Relaxed crystal structures

Sc5SbTe4 (I4/m), relaxed in r2SCAN:
{"group": "I4/m", "cell": {"a": 9.314, "c": 5.883}, "sites": [["Sc", "2a", 0, 0, 0], ["Sc", "8h", 0.2098, 0.4004, 0], ["Sb", "2b", 0, 0, 0.5], ["Te", "8h", 0.0968, 0.6976, 0]]}

Sc5SbTe4 (R-3m), relaxed in r2SCAN:
{"group": "R-3m", "cell": {"a": 4.16, "c": 51.337}, "sites": [["Sb", "3a", 0, 0, 0], ["Sc", "3b", 0, 0, 0.5], ["Sc", "6c", 0, 0, 0.3645], ["Sc", "6c", 0, 0, 0.4332], ["Te", "6c", 0, 0, 0.2669], ["Te", "6c", 0, 0, 0.1334]]}

Sc3Sb2Se (Immm), relaxed in r2SCAN:
{"group": "Immm", "cell": {"a": 4.049, "b": 5.772, "c": 12.207}, "sites": [["Sc", "2a", 0, 0, 0], ["Sc", "4i", 0, 0, 0.3406], ["Sb", "4j", 0.5, 0, 0.1691], ["Se", "2d", 0.5, 0, 0.5]]}

La3SbSe2 (Immm), relaxed in r2SCAN:
{"group": "Immm", "cell": {"a": 4.437, "b": 6.283, "c": 13.242}, "sites": [["La", "2a", 0, 0, 0], ["La", "4i", 0, 0, 0.3273], ["Sb", "2d", 0.5, 0, 0.5], ["Se", "4j", 0.5, 0, 0.1647]]}

Ba5Ga5Sb (P-6m2), relaxed in r2SCAN:
{"group": "P-6m2", "cell": {"a": 5.991, "c": 10.937}, "sites": [["Ba", "1a", 0, 0, 0], ["Ba", "2h", "1/3", "2/3", 0.3283], ["Ba", "2i", "2/3", "1/3", 0.2177], ["Ga", "2g", 0, 0, 0.3251], ["Ga", "3k", 0.8192, 0.1808, 0.5], ["Sb", "1c", "1/3", "2/3", 0]]}

CaZn2Sb2 (P-3m1), relaxed in r2SCAN:
{"group": "P-3m1", "cell": {"a": 4.44, "c": 7.464}, "sites": [["Ca", "1a", 0, 0, 0], ["Zn", "2d", "1/3", "2/3", 0.368], ["Sb", "2d", "1/3", "2/3", 0.7412]]}

Sc3Sb2Se (C2/m), relaxed in r2SCAN:
{"group": "C2/m", "cell": {"a": 7.035, "b": 12.176, "c": 7.053, "beta": 109.39}, "sites": [["Sc", "4i", 0.2614, 0, 0.761], ["Sc", "8j", 0.2483, 0.3298, 0.7547], ["Sb", "2a", 0, 0, 0], ["Sb", "2d", 0, 0.5, 0.5], ["Se", "4g", 0, 0.3329, 0], ["Sb", "4h", 0, 0.1632, 0.5]]}
